Relaxed structures from a DFT study of these cases:
- the reaction Hf* + NH3(g) → Hf(NH3)* at a top Hf atom (originally bonded to 6 F) on amorphous HfF4
- the reaction Hf(NH3)* + 4 F* → Hf vacancy + HfF4(NH3)(g) at a top Hf atom (originally bonded to 6 F) on amorphous HfF4
- the reaction Hf* + 4 F* → Hf vacancy + HfF4(g) at a top Hf atom (originally bonded to 6 F) on amorphous HfF4
- the reaction Hf* + 4 F* + NH3(g) → Hf vacancy + HfF4(NH3)(g) at a top Hf atom (originally bonded to 6 F) on amorphous HfF4
- a top Hf atom (originally bonded to 6 F) carrying 1 NH3 on amorphous HfF4

They can include metastable forms and reference structures, such as a clean host or a free molecule. Learned potentials proposed many of the starting structures, and made any amorphous part.

A slab (F84H3Hf21N), relaxed in r2SCAN+rVV10 with the first 41 atoms held:
109
Lattice="11.8 0 0 0 11.8 0 0 0 30" pbc="T T F"
F 5.717 9.584 6
F 1.492 7.548 6.907
F 9.397 2.659 7.144
F 1.214 11.111 7.293
F 5.964 4.958 7.647
F 2.848 3.16 7.697
F 9.274 11.02 7.718
F 5.382 11.571 7.737
F 3.58 6.214 7.822
F 3.494 8.928 7.803
Hf 5.394 9.531 7.841
F 5.854 7.575 8.051
F 11.416 1.073 8.326
F 5.754 2.096 8.572
F 0.294 3.442 8.555
F 7.288 9.639 8.612
F 8.407 6.707 8.658
Hf 2.073 7.484 8.687
Hf 10.201 2.698 8.822
F 10.072 4.825 8.817
F 11.653 7.276 8.796
F 3.118 0.094 8.944
F 1.584 5.478 9.087
Hf 5.205 5.897 9.073
Hf 1.021 11.507 9.11
F 1.482 9.423 9.271
Hf 2.189 3.504 9.42
Hf 8.826 10.73 9.517
Hf 5.036 0.693 9.615
F 9.318 0.978 9.594
F 9.474 8.8 9.646
Hf 9.971 6.732 9.745
F 4.931 10.3 9.732
F 11.016 10.793 9.744
F 8.427 3.249 9.844
F 3.878 7.447 9.807
F 1.375 1.622 9.867
F 7.02 11.754 9.894
F 3.743 4.77 10.005
F 3.712 2.307 10.123
F 6.196 4.356 10.172
F 6.265 6.871 10.51
F 10.859 2.754 10.871
F 1.643 7.379 10.869
F 10.898 5.306 10.992
F 1.705 11.219 11.126
F 6.041 1.949 11.172
F 1.321 3.743 11.307
F 8.654 6.653 11.303
F 11.047 7.719 11.307
F 7.37 8.959 11.432
F 4.131 0.251 11.487
Hf 7.364 3.43 11.553
F 9.021 11.061 11.597
F 8.424 1.676 12.039
F 11.301 0.338 12.132
F 9.169 4.1 12.258
F 6.887 5.227 12.369
Hf 6.958 7.353 12.426
Hf 11.378 3.979 12.477
F 2.267 9.233 12.516
F 4.911 7.198 12.624
F 0.746 5.693 12.693
Hf 0.794 7.75 12.672
Hf 2.837 11.168 12.793
F 11.489 9.495 12.878
F 4.598 10.113 12.87
Hf 9.686 0.491 13.124
F 2.401 1.372 13.104
F 4.244 4.516 13.315
F 10.59 2.352 13.436
F 6.807 3.004 13.51
F 2.526 6.96 13.631
F 8.506 7.235 13.74
F 4.649 1.575 13.835
F 1.2 3.424 13.757
F 10.985 7.161 13.812
F 6.656 8.922 13.825
F 6.549 11.62 13.916
F 9.428 10.458 14.047
F 1.238 11.054 14.057
F 10.703 4.803 14.204
Hf 3.133 2.949 14.35
F 6.227 6.406 14.42
Hf 4.23 6.314 14.508
F 8.396 1.269 14.636
F 0.973 8.568 14.712
F 10.917 0.261 14.811
Hf 5.428 10.158 14.844
F 3.575 11.063 14.782
F 4.292 8.43 14.911
Hf 11.364 10.036 14.945
Hf 6.42 1.724 15.067
F 2.867 4.809 15.209
F 8.454 4.918 15.314
Hf 9.696 6.377 15.261
F 4.965 3.182 15.484
F 10.15 8.556 15.643
F 2.562 2.031 15.869
F 5.546 0.154 16.045
F 4.527 6.325 16.377
F 6.352 9.498 16.383
H 7.685 8.061 16.501
F 7.113 2.302 16.707
F 10.835 6.084 16.74
N 8.103 7.155 16.715
F 0.141 10.381 16.699
H 7.335 6.489 16.75
H 8.485 7.23 17.654

A slab (F84H3Hf21N), relaxed in r2SCAN+rVV10 with the first 41 atoms held:
109
Lattice="11.8 0 0 0 11.8 0 0 0 30" pbc="T T F"
F 5.717 9.584 6
F 1.492 7.548 6.907
F 9.397 2.659 7.144
F 1.214 11.111 7.293
F 5.964 4.958 7.647
F 2.848 3.16 7.697
F 9.274 11.02 7.718
F 5.382 11.571 7.737
F 3.58 6.214 7.822
F 3.494 8.928 7.803
Hf 5.394 9.531 7.841
F 5.854 7.575 8.051
F 11.416 1.073 8.326
F 5.754 2.096 8.572
F 0.294 3.442 8.555
F 7.288 9.639 8.612
F 8.407 6.707 8.658
Hf 2.073 7.484 8.687
Hf 10.201 2.698 8.822
F 10.072 4.825 8.817
F 11.653 7.276 8.796
F 3.118 0.094 8.944
F 1.584 5.478 9.087
Hf 5.205 5.897 9.073
Hf 1.021 11.507 9.11
F 1.482 9.423 9.271
Hf 2.189 3.504 9.42
Hf 8.826 10.73 9.517
Hf 5.036 0.693 9.615
F 9.318 0.978 9.594
F 9.474 8.8 9.646
Hf 9.971 6.732 9.745
F 4.931 10.3 9.732
F 11.016 10.793 9.744
F 8.427 3.249 9.844
F 3.878 7.447 9.807
F 1.375 1.622 9.867
F 7.02 11.754 9.894
F 3.743 4.77 10.005
F 3.712 2.307 10.123
F 6.196 4.356 10.172
F 6.232 6.879 10.545
F 10.838 2.774 10.881
F 1.626 7.355 10.862
F 10.88 5.324 10.997
F 1.753 11.198 11.117
F 6.021 1.933 11.168
F 1.279 3.807 11.291
F 8.663 6.64 11.312
F 11.042 7.744 11.296
F 4.195 0.212 11.472
F 7.41 8.959 11.456
Hf 7.337 3.409 11.552
F 9.036 11.046 11.598
F 8.399 1.652 12.034
F 11.3 0.412 12.11
F 9.12 4.094 12.231
F 6.85 5.188 12.409
Hf 7.016 7.331 12.412
Hf 11.323 3.998 12.495
F 2.325 9.205 12.484
Hf 0.795 7.76 12.666
F 0.647 5.714 12.789
F 11.588 9.563 12.841
Hf 2.93 11.116 12.772
F 2.383 1.345 12.944
F 5.09 7 12.893
F 4.681 10.04 12.855
Hf 9.692 0.484 13.12
F 4.045 4.373 13.301
F 10.484 2.392 13.47
F 6.751 2.934 13.514
F 2.544 6.896 13.525
F 1.095 3.347 13.733
F 4.588 1.374 13.791
F 8.35 6.807 13.838
F 10.876 7.329 13.776
F 6.745 8.766 13.913
F 9.527 10.444 14.047
F 1.312 11.111 14.007
F 6.582 11.482 13.967
F 10.513 4.899 14.14
Hf 3.045 2.803 14.292
F 8.365 1.225 14.618
Hf 4.062 6.168 14.69
F 1.046 8.566 14.663
F 10.959 0.314 14.784
F 3.589 10.897 14.777
F 4.329 8.308 14.897
Hf 5.447 10.001 14.909
Hf 11.498 10.11 14.93
Hf 6.34 1.575 15.017
F 5.915 5.688 14.96
F 2.759 4.601 15.268
Hf 9.8 6.577 15.414
F 4.848 2.973 15.454
H 8.886 3.849 15.542
H 7.604 4.894 15.606
F 2.429 1.812 15.756
F 10.378 8.653 15.762
N 8.562 4.731 15.924
F 5.506 0.06 16.062
F 3.761 6.506 16.513
F 6.251 9.417 16.498
F 7.084 2.303 16.591
F 11.175 6.032 16.582
F 8.436 7.242 16.556
F 0.392 10.527 16.619
H 8.492 4.608 16.931

A slab (F84H3Hf21N), relaxed in r2SCAN+rVV10 with the first 41 atoms held:
109
Lattice="11.8 0 0 0 11.8 0 0 0 30" pbc="T T F"
F 5.717 9.584 6
F 1.492 7.548 6.907
F 9.397 2.659 7.144
F 1.214 11.111 7.293
F 5.964 4.958 7.647
F 2.848 3.16 7.697
F 9.274 11.02 7.718
F 5.382 11.571 7.737
F 3.58 6.214 7.822
F 3.494 8.928 7.803
Hf 5.394 9.531 7.841
F 5.854 7.575 8.051
F 11.416 1.073 8.326
F 5.754 2.096 8.572
F 0.294 3.442 8.555
F 7.288 9.639 8.612
F 8.407 6.707 8.658
Hf 2.073 7.484 8.687
Hf 10.201 2.698 8.822
F 10.072 4.825 8.817
F 11.653 7.276 8.796
F 3.118 0.094 8.944
F 1.584 5.478 9.087
Hf 5.205 5.897 9.073
Hf 1.021 11.507 9.11
F 1.482 9.423 9.271
Hf 2.189 3.504 9.42
Hf 8.826 10.73 9.517
Hf 5.036 0.693 9.615
F 9.318 0.978 9.594
F 9.474 8.8 9.646
Hf 9.971 6.732 9.745
F 4.931 10.3 9.732
F 11.016 10.793 9.744
F 8.427 3.249 9.844
F 3.878 7.447 9.807
F 1.375 1.622 9.867
F 7.02 11.754 9.894
F 3.743 4.77 10.005
F 3.712 2.307 10.123
F 6.196 4.356 10.172
F 6.234 6.88 10.543
F 10.838 2.773 10.88
F 1.627 7.355 10.863
F 10.879 5.323 10.997
F 1.754 11.198 11.117
F 6.02 1.932 11.168
F 1.279 3.805 11.291
F 8.662 6.64 11.31
F 11.042 7.741 11.298
F 4.196 0.212 11.473
F 7.407 8.958 11.467
Hf 7.336 3.408 11.551
F 9.035 11.045 11.598
F 8.398 1.652 12.033
F 11.299 0.411 12.109
F 9.12 4.094 12.232
F 6.849 5.186 12.407
Hf 7.013 7.328 12.415
Hf 11.321 3.998 12.495
F 2.327 9.205 12.485
Hf 0.798 7.76 12.667
F 0.648 5.712 12.787
F 11.59 9.561 12.841
Hf 2.93 11.117 12.773
F 2.384 1.347 12.94
F 5.08 7.007 12.877
F 4.68 10.042 12.859
Hf 9.692 0.484 13.119
F 4.055 4.372 13.298
F 10.482 2.392 13.469
F 6.749 2.93 13.513
F 2.542 6.894 13.53
F 1.093 3.344 13.732
F 4.586 1.369 13.794
F 8.358 6.81 13.833
F 10.884 7.327 13.781
F 6.736 8.755 13.925
F 9.528 10.442 14.047
F 1.31 11.115 14.005
F 6.581 11.473 13.975
F 10.513 4.898 14.141
Hf 3.044 2.805 14.289
F 8.363 1.221 14.616
Hf 4.073 6.164 14.679
F 1.05 8.571 14.665
F 10.957 0.315 14.784
F 3.584 10.893 14.78
F 5.937 5.706 14.922
F 4.318 8.303 14.897
Hf 5.44 9.997 14.915
Hf 11.499 10.111 14.93
Hf 6.339 1.572 15.017
F 2.756 4.607 15.256
F 4.849 2.978 15.448
Hf 9.801 6.578 15.415
H 8.901 3.849 15.572
H 7.612 4.889 15.573
F 2.433 1.814 15.755
F 10.382 8.654 15.763
N 8.561 4.737 15.924
F 5.5 0.062 16.064
F 3.817 6.473 16.515
F 6.23 9.414 16.511
F 7.083 2.303 16.589
F 11.172 6.031 16.586
F 8.435 7.25 16.55
F 0.39 10.53 16.619
H 8.46 4.638 16.931
